Relaxed structures from a DFT study of an N vacancy near the interface of Si3N4 on Si(001)

They can include metastable forms and reference structures, such as a clean host or a free molecule. Learned potentials proposed many of the starting structures, and made any amorphous part.

A periodic cell (H18N71Si163, charge +1), relaxed in r2SCAN:
252
Lattice="11.5491 0 0 0 11.5491 0 0.5542 0.4135 28.1478" pbc="T T T"
H 10.522 4.786 -0.003
Si 6.614 9.143 -0.002
N 6.841 10.884 0.123
N 4.267 0.336 0.483
N 1.012 3.859 0.633
N 3.911 4.073 0.585
H 0.495 4.732 0.637
Si 9.865 0.586 0.68
Si 9.72 8.518 0.93
Si 2.616 0.173 1.124
Si 9.578 4.444 1.094
Si 5.513 3.926 1.293
Si 5.752 0.057 1.371
Si 2.867 7.967 1.354
Si 5.259 8.018 1.509
Si 2.451 4.027 1.568
Si 9.954 2.372 2.272
Si 9.764 6.425 2.323
Si 9.619 10.303 2.393
Si 5.923 5.98 2.503
Si 5.986 2.058 2.633
Si 2.236 6.087 2.641
Si 2.215 9.89 2.558
Si 2.301 2.006 2.652
Si 5.769 9.855 2.888
Si 0.151 6.187 3.745
Si 0.111 10.036 3.718
Si 0.242 2.228 3.792
Si 8.029 2.234 3.773
Si 7.904 6.168 3.787
Si 7.856 9.979 3.936
Si 4.106 5.997 4.031
Si 4.132 2.02 4.083
Si 3.896 9.895 4.202
Si 0.193 4.202 5.109
Si 7.948 4.182 5.127
Si 0.135 8.076 5.137
Si 0.166 0.324 5.207
Si 7.877 8.014 5.242
Si 7.9 0.357 5.263
Si 4.074 4.041 5.31
Si 4.021 7.906 5.393
Si 4.02 0.233 5.532
Si 9.844 4.151 6.527
Si 9.82 0.272 6.625
Si 2.078 4.124 6.56
Si 6.04 4.113 6.578
Si 2.023 7.959 6.597
Si 9.812 7.984 6.577
Si 2.015 0.279 6.702
Si 6.024 0.273 6.721
Si 5.986 7.977 6.653
Si 9.821 2.241 7.933
Si 2.059 6.029 7.944
Si 9.823 6.044 7.937
Si 2.046 2.237 7.986
Si 5.994 2.233 8.005
Si 5.984 6.024 7.962
Si 2.063 9.848 7.993
Si 5.998 9.862 8.034
Si 9.806 9.868 7.988
Si 4.012 2.218 9.302
Si 7.922 2.219 9.34
Si 4.013 6.027 9.279
Si 7.898 6.017 9.32
Si 11.722 6.006 9.335
Si 4.018 9.836 9.323
Si 11.698 2.22 9.358
Si 7.9 9.822 9.389
Si 11.72 9.813 9.375
Si 4.014 0.245 10.607
Si 11.719 0.241 10.64
Si 7.899 0.257 10.639
Si 3.997 4.133 10.68
Si 7.886 4.132 10.728
Si 11.72 4.128 10.744
Si 4.013 7.899 10.708
Si 7.876 7.876 10.757
Si 11.728 7.874 10.756
Si 5.945 0.264 11.938
Si 2.103 0.245 11.971
Si 5.912 4.126 12.046
Si 9.807 11.716 11.989
Si 2.111 4.122 12.102
Si 9.804 4.115 12.099
Si 9.8 7.817 12.119
Si 2.116 7.865 12.13
Si 5.916 7.863 12.108
Si 9.809 2.099 13.278
Si 5.875 2.163 13.322
Si 2.065 9.884 13.337
Si 5.97 9.899 13.285
Si 2.139 2.139 13.36
Si 9.795 9.787 13.363
Si 5.876 5.941 13.567
Si 9.801 5.949 13.605
Si 2.135 5.961 13.611
Si 7.851 2.036 14.53
Si 11.725 2.032 14.606
Si 4.036 10.025 14.579
Si 7.858 9.743 14.68
Si 11.701 9.784 14.726
Si 4.015 2.204 14.797
Si 7.806 5.858 14.924
Si 11.757 5.931 14.999
Si 4.019 5.935 15.12
Si 7.845 11.722 15.913
Si 4.108 8.219 15.981
Si 11.632 11.723 16.032
Si 3.995 0.278 16.124
Si 7.866 3.751 16.08
Si 11.71 3.791 16.108
Si 7.756 7.869 16.156
Si 11.824 7.976 16.257
Si 3.983 3.807 16.574
H 9.587 9.771 17.181
Si 9.667 0.655 17.298
Si 9.79 3.133 17.286
Si 9.724 8.279 17.326
Si 2.344 8.651 17.407
Si 6.015 11.689 17.361
Si 1.982 11.761 17.412
Si 5.889 8.521 17.478
Si 6.159 3.218 17.623
Si 1.801 3.284 17.732
N 6.062 10.13 18.177
N 2.098 10.214 18.271
N 6.268 1.542 18.415
N 1.625 1.617 18.49
N 2.754 7.41 18.57
H 6.378 6.682 18.846
N 5.634 7.371 18.762
N 9.803 3.961 18.884
N 6.636 4.324 18.937
N 1.323 4.487 18.946
H 11.567 7.154 18.918
H 6.796 10.099 18.895
N 4.003 5.067 19.445
Si 4.165 6.801 19.425
Si 9.918 11.103 19.416
N 11.12 9.833 19.455
Si 1.339 7.296 19.559
Si 9.819 8.651 19.642
Si 8.212 4.04 19.653
Si 11.328 4.204 19.767
Si 1.231 10.095 19.799
Si 0.781 1.332 20.052
N 10.67 0.83 20.22
Si 6.387 1.647 20.167
Si 5.356 4.264 20.177
N 8.753 10.016 20.163
Si 2.457 4.844 20.269
H 10.049 1.608 20.417
N 7.786 2.582 20.581
N 5.064 2.658 20.647
N 1.618 8.688 20.594
N 0.53 2.887 20.689
N 1.726 6.279 20.824
H 4 10.163 20.814
N 1.575 11.485 20.795
N 9.291 7.686 21.021
H 6.119 8.594 21.02
N 8.374 5.008 21.085
N 4.145 7.107 21.212
N 10.945 5.026 21.274
N 5.95 0.499 21.436
H 6.495 5.722 21.633
Si 2.563 7.65 21.552
Si 8.332 9.123 21.611
N 5.762 5.025 21.683
Si 9.591 6.073 21.716
N 6.606 9.145 21.727
N 3.056 4.317 21.828
N 3.979 10.3 21.827
Si 8.267 3.537 21.953
Si 4.849 1.74 22.087
Si 11.241 3.465 22.053
Si 4.266 5.63 22.237
Si 5.68 10.509 22.235
Si 2.652 11.381 22.182
N 3.142 1.494 22.346
N 9.771 2.722 22.287
H 11.594 8.619 22.522
H 11.011 11.343 22.651
Si 2.457 3.027 22.827
N 11.298 7.829 23.086
N 2.409 7.88 23.168
N 0.773 3.08 23.281
N 8.925 9.393 23.263
N 9.301 6.259 23.491
N 8.214 0.795 23.699
N 5.483 2.005 23.709
N 7.971 3.661 23.674
N 2.095 10.671 23.718
N 10.885 11.341 23.663
Si 9.084 2.264 23.757
Si 9.805 7.949 23.865
N 4.203 5.834 23.96
Si 1.082 7.29 24
N 6.002 10.777 23.962
Si 9.234 10.964 24.093
Si 6.599 0.826 24.324
N 3.099 3.411 24.343
N 1.274 5.653 24.312
Si 2.664 9.121 24.3
H 4.416 7.814 24.417
Si 8.399 5.108 24.54
Si 0.781 11.384 24.615
N 4.298 8.775 24.737
Si 2.811 5.05 24.777
Si 11.881 2.609 24.86
H 0.549 5.231 24.888
N 7.067 6.134 24.927
N 10.215 2.269 24.951
Si 4.519 2.715 24.98
Si 5.499 5.519 25.046
N 1.325 1.32 25.263
N 1.406 8.354 25.347
Si 5.608 9.701 25.258
N 10.108 8.339 25.573
N 5.25 4.015 25.83
N 8.883 10.841 25.819
N 6.681 1.046 26.081
N 4.008 1.52 26.103
N 8.983 4.432 26.118
N 11.895 10.667 26.068
N 7.031 8.796 26.192
N 11.725 3.599 26.325
Si 11.669 8.992 26.255
Si 8.828 9.207 26.315
Si 10.018 3.066 26.43
Si 6.775 7.024 26.422
N 2.786 4.987 26.507
Si 2.367 1.568 26.618
N 5.182 6.435 26.565
N 5.014 10.488 26.642
Si 8.158 0.534 26.883
Si 5.165 0.608 26.928
Si 4.413 4.979 27.102
H 4.215 10.022 27.055
Si 1.696 3.754 27.164
H 6.717 3.348 27.399
N 9.365 1.7 27.489
N 7.895 6.564 27.587
Si 8.403 4.945 27.679
Si 12.075 11.072 27.728
N 2.114 11.878 27.87
H 8.454 7.283 28.027
N 8.848 9.048 28.028
N 11.624 9.287 28.015
N 7.05 4.019 28.08
H 2.986 8.391 28.076

A periodic cell (H18N71Si163, charge +1), relaxed in r2SCAN:
252
Lattice="11.5491 0 0 0 11.5491 0 0.5542 0.4135 28.1478" pbc="T T T"
N 11.295 5.158 -0.001
Si 6.546 8.97 0.01
N 6.467 10.672 0.019
N 4.162 0.239 0.54
N 4.051 4.023 0.499
H 0.14 5.979 0.452
Si 9.721 0.462 0.812
Si 9.898 4.612 0.986
Si 9.705 8.491 0.964
Si 2.528 0.119 1.161
Si 2.423 3.891 1.204
Si 5.659 3.854 1.219
Si 2.829 7.885 1.333
Si 5.653 11.453 1.4
Si 5.218 7.883 1.538
Si 9.951 2.413 2.216
Si 9.762 6.439 2.384
Si 2.187 2.014 2.545
Si 2.17 5.915 2.481
Si 5.901 5.866 2.515
Si 9.65 10.227 2.48
Si 5.985 1.964 2.56
Si 2.165 9.801 2.554
Si 5.747 9.723 2.915
Si 8.02 2.203 3.72
Si 0.164 6.143 3.739
Si 0.185 2.209 3.772
Si 7.878 6.109 3.788
Si 0.11 9.949 3.77
Si 4.019 5.892 3.949
Si 4.073 2.011 3.959
Si 7.841 9.901 3.954
Si 3.855 9.828 4.192
Si 7.925 4.123 5.112
Si 0.177 4.164 5.105
Si 0.166 0.29 5.188
Si 7.894 0.322 5.225
Si 0.163 8.006 5.166
Si 4.035 3.98 5.274
Si 3.969 7.814 5.341
Si 7.86 7.945 5.253
Si 3.987 0.222 5.445
Si 6.008 4.071 6.545
Si 9.824 4.106 6.513
Si 9.81 0.234 6.598
Si 2.061 4.079 6.553
Si 2.028 7.906 6.62
Si 5.943 7.913 6.616
Si 9.809 7.921 6.571
Si 2.014 0.253 6.677
Si 5.994 0.254 6.657
Si 9.813 2.199 7.917
Si 5.962 5.976 7.943
Si 9.813 5.994 7.934
Si 2.039 2.199 7.978
Si 5.976 2.195 7.975
Si 2.058 5.977 7.952
Si 2.069 9.823 7.977
Si 5.969 9.83 7.972
Si 9.805 9.827 7.96
Si 4.008 2.189 9.29
Si 7.908 2.187 9.313
Si 11.69 2.186 9.346
Si 4.01 5.99 9.281
Si 7.882 5.982 9.302
Si 11.715 5.966 9.331
Si 4.019 9.815 9.307
Si 7.88 9.793 9.34
Si 11.718 9.787 9.353
Si 4.018 0.221 10.596
Si 7.893 0.224 10.608
Si 11.719 0.212 10.628
Si 4.001 4.1 10.676
Si 7.881 4.1 10.71
Si 11.72 4.093 10.738
Si 11.73 7.849 10.739
Si 4.017 7.877 10.693
Si 7.868 7.854 10.726
Si 5.951 0.246 11.924
Si 2.107 0.227 11.959
Si 5.917 4.102 12.039
Si 9.802 11.695 11.967
Si 2.115 4.098 12.093
Si 9.8 4.091 12.085
Si 2.121 7.849 12.115
Si 5.919 7.848 12.095
Si 9.796 7.803 12.095
Si 5.888 2.144 13.316
Si 9.812 2.078 13.266
Si 9.8 9.771 13.346
Si 2.078 9.87 13.325
Si 5.979 9.886 13.273
Si 2.15 2.12 13.354
Si 2.146 5.944 13.597
Si 5.886 5.925 13.554
Si 9.805 5.933 13.585
Si 7.862 2.027 14.529
Si 11.732 2.024 14.594
Si 4.05 10.021 14.571
Si 7.867 9.74 14.668
Si 11.712 9.776 14.707
Si 4.031 2.192 14.791
Si 7.817 5.848 14.913
Si 11.767 5.923 14.979
Si 4.033 5.924 15.11
Si 7.861 11.717 15.915
Si 4.129 8.213 15.968
Si 11.65 11.717 16.017
Si 4.02 0.275 16.126
Si 7.886 3.746 16.079
Si 11.727 3.787 16.097
Si 7.774 7.865 16.139
Si 11.846 7.97 16.236
Si 4.011 3.796 16.573
H 9.619 9.777 17.145
Si 9.693 0.663 17.285
Si 9.812 3.137 17.285
Si 9.747 8.285 17.296
Si 2.366 8.65 17.391
Si 6.042 11.687 17.376
Si 2 11.76 17.399
Si 5.913 8.519 17.463
Si 6.195 3.207 17.638
Si 1.822 3.282 17.722
N 6.084 10.122 18.178
N 2.12 10.213 18.257
N 6.309 1.535 18.442
N 1.634 1.615 18.48
N 2.779 7.406 18.552
N 5.664 7.362 18.742
H 6.404 6.669 18.82
N 9.83 3.954 18.892
N 1.353 4.482 18.943
H 11.591 7.151 18.901
H 6.825 10.085 18.889
N 6.681 4.305 18.957
N 4.041 5.068 19.439
Si 4.193 6.804 19.405
N 11.142 9.853 19.442
Si 9.94 11.122 19.4
Si 1.364 7.295 19.54
Si 9.837 8.672 19.603
Si 8.251 4.023 19.688
Si 11.357 4.204 19.77
Si 1.255 10.103 19.784
Si 0.799 1.337 20.047
N 8.762 10.035 20.121
N 10.686 0.834 20.238
Si 6.44 1.655 20.197
Si 5.395 4.271 20.185
Si 2.493 4.848 20.256
H 10.064 1.616 20.413
N 7.851 2.571 20.631
N 1.637 8.691 20.571
N 5.118 2.668 20.675
N 0.548 2.889 20.689
N 1.757 6.282 20.809
H 4.032 10.176 20.828
N 1.606 11.495 20.785
N 9.311 7.708 20.975
H 6.124 8.616 21.013
N 8.416 4.991 21.113
N 4.17 7.13 21.188
N 10.978 5.034 21.274
N 6.005 0.522 21.476
Si 2.585 7.659 21.53
H 6.547 5.736 21.624
Si 8.35 9.152 21.574
N 5.8 5.054 21.677
Si 9.617 6.102 21.679
N 6.625 9.166 21.711
N 3.109 4.336 21.817
N 4.012 10.332 21.838
Si 8.339 3.526 22.015
Si 4.893 1.754 22.115
Si 11.289 3.474 22.067
Si 4.304 5.661 22.213
Si 5.717 10.531 22.247
Si 2.675 11.403 22.175
N 3.184 1.511 22.366
N 9.839 2.73 22.394
H 11.634 8.694 22.484
H 10.924 11.537 22.656
Si 2.526 3.061 22.828
N 2.426 7.907 23.141
N 11.322 7.926 23.068
N 8.934 9.46 23.221
N 0.854 3.086 23.266
N 9.323 6.363 23.416
N 8.06 3.747 23.744
N 2.077 10.67 23.698
N 10.839 11.434 23.669
N 8.263 0.918 23.827
N 5.482 2.026 23.761
Si 9.817 8.029 23.82
Si 9.191 2.371 23.924
N 4.233 5.876 23.927
Si 1.089 7.338 23.966
N 6.065 10.809 23.964
Si 9.197 11.01 24.116
N 1.307 5.701 24.247
H 4.489 7.863 24.218
Si 2.686 9.13 24.284
Si 6.623 0.872 24.382
N 3.113 3.462 24.377
Si 8.47 5.266 24.497
N 4.334 8.771 24.649
Si 0.731 11.348 24.576
Si 2.839 5.126 24.772
H 0.569 5.24 24.763
Si 0.549 2.678 24.888
N 7.102 6.23 24.895
Si 4.542 2.787 25.017
Si 5.539 5.593 25.005
N 10.387 2.477 25.098
N 1.406 1.265 25.2
Si 5.57 9.745 25.237
N 1.417 8.376 25.335
N 10.089 8.349 25.549
N 5.299 4.092 25.796
N 8.822 10.805 25.809
N 9.255 4.84 26.018
N 6.634 1.029 26.123
N 11.852 10.669 26.053
Si 11.655 8.98 26.24
N 4.014 1.675 26.26
N 0.601 3.724 26.273
N 6.981 8.828 26.255
Si 8.821 9.202 26.337
Si 2.476 1.105 26.446
Si 10.398 3.616 26.359
Si 6.801 7.055 26.417
N 4.724 10.581 26.448
N 2.88 5.221 26.507
N 5.226 6.496 26.536
Si 5.18 0.581 27.012
Si 8.037 11.924 26.974
Si 4.511 5.037 27.07
H 4.209 9.972 27.074
Si 1.558 4.614 27.43
N 7.849 6.59 27.645
H 10.128 3.212 27.727
Si 8.626 5.079 27.657
Si 11.93 11.052 27.745
N 9.057 1.276 27.883
N 2.037 11.856 27.854
H 2.989 8.38 28.042
N 11.58 9.259 27.993
H 7.689 3.007 28.07
N 7.4 3.986 28.138
H 8.402 7.317 28.081
N 8.828 9.05 28.058

A periodic cell (H18N71Si163, charge +3), relaxed in r2SCAN:
252
Lattice="11.5491 0 0 0 11.5491 0 0.5542 0.4135 28.1478" pbc="T T T"
N 6.863 3.603 0.011
H 7.759 6.935 0.005
N 6.421 10.752 0.019
N 11.48 5.132 0.07
Si 6.471 9.042 0.055
N 4.002 4.175 0.517
N 4.132 0.275 0.554
H 0.257 5.949 0.582
Si 9.744 0.449 0.731
Si 9.972 4.584 0.933
Si 9.606 8.485 1.046
Si 2.502 0.137 1.144
Si 5.671 3.926 1.209
Si 2.814 8.014 1.358
Si 5.625 11.523 1.422
Si 2.623 4.13 1.558
Si 5.178 7.942 1.571
Si 9.958 2.402 2.167
Si 9.73 6.404 2.364
Si 2.121 2.077 2.497
Si 5.895 5.923 2.516
Si 9.639 10.27 2.481
Si 5.957 2.033 2.557
Si 2.122 6.131 2.588
Si 2.133 9.891 2.61
Si 5.739 9.787 2.933
Si 8.014 2.229 3.693
Si 0.146 2.256 3.773
Si 7.869 6.115 3.796
Si 0.089 6.186 3.79
Si 11.621 9.993 3.794
Si 4.044 2.075 3.942
Si 4.044 5.929 3.984
Si 7.835 9.948 3.961
Si 3.848 9.877 4.211
Si 7.906 4.133 5.11
Si 0.149 4.193 5.122
Si 0.142 0.336 5.196
Si 7.873 0.368 5.222
Si 7.855 7.976 5.239
Si 0.126 8.056 5.193
Si 4.005 4.011 5.294
Si 3.95 0.278 5.444
Si 3.953 7.869 5.365
Si 5.993 4.087 6.548
Si 9.795 4.132 6.524
Si 5.971 0.303 6.645
Si 9.785 0.275 6.601
Si 2.031 4.106 6.566
Si 2.002 7.93 6.626
Si 5.943 7.936 6.613
Si 9.778 7.955 6.589
Si 1.986 0.288 6.683
Si 9.791 2.227 7.927
Si 5.947 5.997 7.939
Si 9.79 6.02 7.938
Si 2.017 2.225 7.989
Si 5.954 2.221 7.985
Si 2.037 6.003 7.957
Si 2.05 9.852 7.974
Si 5.943 9.865 7.955
Si 9.779 9.865 7.962
Si 3.987 2.207 9.295
Si 7.887 2.207 9.319
Si 3.994 6.007 9.275
Si 7.861 5.999 9.302
Si 11.693 5.986 9.33
Si 4.001 9.834 9.299
Si 7.854 9.821 9.331
Si 11.697 9.808 9.348
Si 11.668 2.206 9.354
Si 4 0.234 10.593
Si 7.869 0.242 10.609
Si 11.701 0.225 10.627
Si 3.984 4.119 10.673
Si 7.862 4.118 10.711
Si 11.702 4.114 10.738
Si 4 7.894 10.682
Si 7.845 7.875 10.714
Si 11.71 7.868 10.732
Si 5.93 0.253 11.924
Si 2.091 0.231 11.954
Si 5.898 4.114 12.034
Si 9.782 11.698 11.961
Si 2.099 4.111 12.087
Si 9.782 4.103 12.08
Si 9.774 7.816 12.08
Si 2.104 7.86 12.102
Si 5.901 7.858 12.084
Si 2.136 2.128 13.34
Si 9.801 2.084 13.25
Si 5.872 2.153 13.305
Si 9.777 9.773 13.34
Si 2.061 9.871 13.319
Si 5.963 9.887 13.268
Si 5.871 5.937 13.543
Si 9.785 5.949 13.571
Si 2.131 5.957 13.585
Si 7.851 2.03 14.506
Si 11.721 2.018 14.578
Si 4.035 10.011 14.563
Si 7.847 9.733 14.667
Si 11.692 9.769 14.694
Si 4.016 2.193 14.776
Si 7.8 5.857 14.902
Si 11.748 5.929 14.958
Si 4.019 5.932 15.094
Si 7.848 11.72 15.89
Si 7.884 3.75 16.05
Si 4.118 8.207 15.973
Si 11.639 11.706 16
Si 4.008 0.269 16.101
Si 11.715 3.793 16.067
Si 7.745 7.86 16.149
Si 11.825 7.963 16.225
Si 4.003 3.811 16.539
H 9.591 9.762 17.174
Si 9.678 0.658 17.261
Si 9.807 3.137 17.259
Si 9.727 8.267 17.292
Si 6.027 11.697 17.343
Si 2.342 8.64 17.377
Si 1.997 11.742 17.369
Si 5.893 8.536 17.48
Si 6.187 3.224 17.596
Si 1.822 3.296 17.673
N 6.085 10.147 18.169
N 2.12 10.198 18.255
N 1.638 1.622 18.424
N 6.287 1.55 18.407
N 2.749 7.431 18.581
N 5.645 7.438 18.823
H 6.86 10.115 18.842
N 9.831 3.963 18.867
N 6.688 4.32 18.919
N 1.358 4.488 18.914
H 6.374 6.73 18.885
H 11.563 7.171 18.911
N 4.039 5.12 19.43
Si 4.16 6.857 19.436
N 11.152 9.831 19.42
Si 9.943 11.097 19.359
Si 1.337 7.302 19.55
Si 9.859 8.647 19.599
Si 8.252 4.023 19.652
Si 11.357 4.21 19.736
Si 1.254 10.072 19.771
Si 0.786 1.341 19.951
Si 6.434 1.67 20.141
Si 5.409 4.311 20.137
N 8.788 10.009 20.128
N 10.693 0.815 20.188
Si 2.494 4.845 20.224
H 10.061 1.597 20.329
N 7.855 2.557 20.593
N 0.539 2.873 20.628
N 1.603 8.678 20.643
N 5.152 2.708 20.66
N 1.617 11.51 20.709
N 1.679 6.239 20.808
H 6.234 8.785 20.851
N 9.395 7.709 21.022
N 8.413 4.979 21.09
N 4.065 7.164 21.241
H 3.935 9.671 21.228
N 10.967 4.993 21.277
N 5.942 0.513 21.431
N 5.819 5.119 21.605
H 6.573 5.792 21.569
Si 2.439 7.552 21.624
Si 8.407 9.152 21.596
Si 9.611 6.074 21.671
N 6.664 9.188 21.688
N 3.142 4.329 21.772
Si 11.265 3.4 22.006
Si 8.337 3.507 21.982
Si 4.924 1.803 22.092
N 3.992 10.245 22.075
Si 2.613 11.534 22.09
Si 4.331 5.677 22.181
N 3.22 1.551 22.271
Si 5.827 10.562 22.265
N 9.82 2.68 22.37
H 11.652 8.636 22.61
H 10.945 11.503 22.739
Si 2.532 3.062 22.758
N 0.857 3.015 23.193
N 2.398 8.01 23.254
N 8.924 9.448 23.263
N 9.342 6.366 23.406
N 11.409 8.116 23.443
Si 3.225 9.435 23.538
N 2.114 10.784 23.597
N 8.061 3.75 23.713
H 0.82 5.012 23.67
N 10.851 11.382 23.749
N 8.265 0.906 23.831
N 5.485 2.036 23.756
Si 9.184 2.362 23.911
N 1.555 5.666 23.867
N 4.311 5.828 23.886
Si 9.785 8.022 23.911
N 6.105 10.83 23.973
Si 1.139 7.278 24.162
Si 9.199 10.999 24.158
N 3.102 3.381 24.337
Si 6.634 0.9 24.392
Si 8.458 5.273 24.475
N 4.47 8.82 24.521
Si 2.937 5.055 24.648
Si 0.762 11.219 24.613
Si 0.522 2.72 24.84
H 4.278 7.86 24.776
N 7.107 6.238 24.911
Si 4.528 2.758 25.032
Si 5.559 5.583 25.011
N 10.366 2.453 25.087
N 1.249 1.226 25.336
Si 5.651 9.763 25.265
N 9.901 8.283 25.648
N 5.211 4.108 25.833
N 12.013 4.099 25.919
N 0.877 7.225 25.89
N 8.834 10.836 25.864
N 9.181 4.846 26.01
N 0.588 10.222 25.983
N 6.622 1.063 26.121
N 3.985 1.636 26.255
Si 10.375 3.678 26.263
N 6.953 8.856 26.28
N 2.817 5.291 26.382
Si 6.789 7.074 26.425
Si 11.515 8.613 26.377
Si 8.749 9.241 26.412
Si 2.447 1.07 26.468
N 5.194 6.539 26.5
N 4.779 10.574 26.466
Si 1.13 5.558 26.615
H 4.064 10.023 26.922
Si 8.028 0.435 26.988
Si 5.189 0.572 27.038
Si 4.392 5.119 27.049
H 10.341 3.236 27.652
Si 8.629 5.116 27.652
N 7.819 6.61 27.669
Si 11.954 10.866 27.651
N 2.048 11.748 27.846
N 9.039 1.351 27.889
N 11.467 9.155 28.046
H 7.72 3.038 28.121
H 2.929 8.418 28.078
N 8.738 9.099 28.136
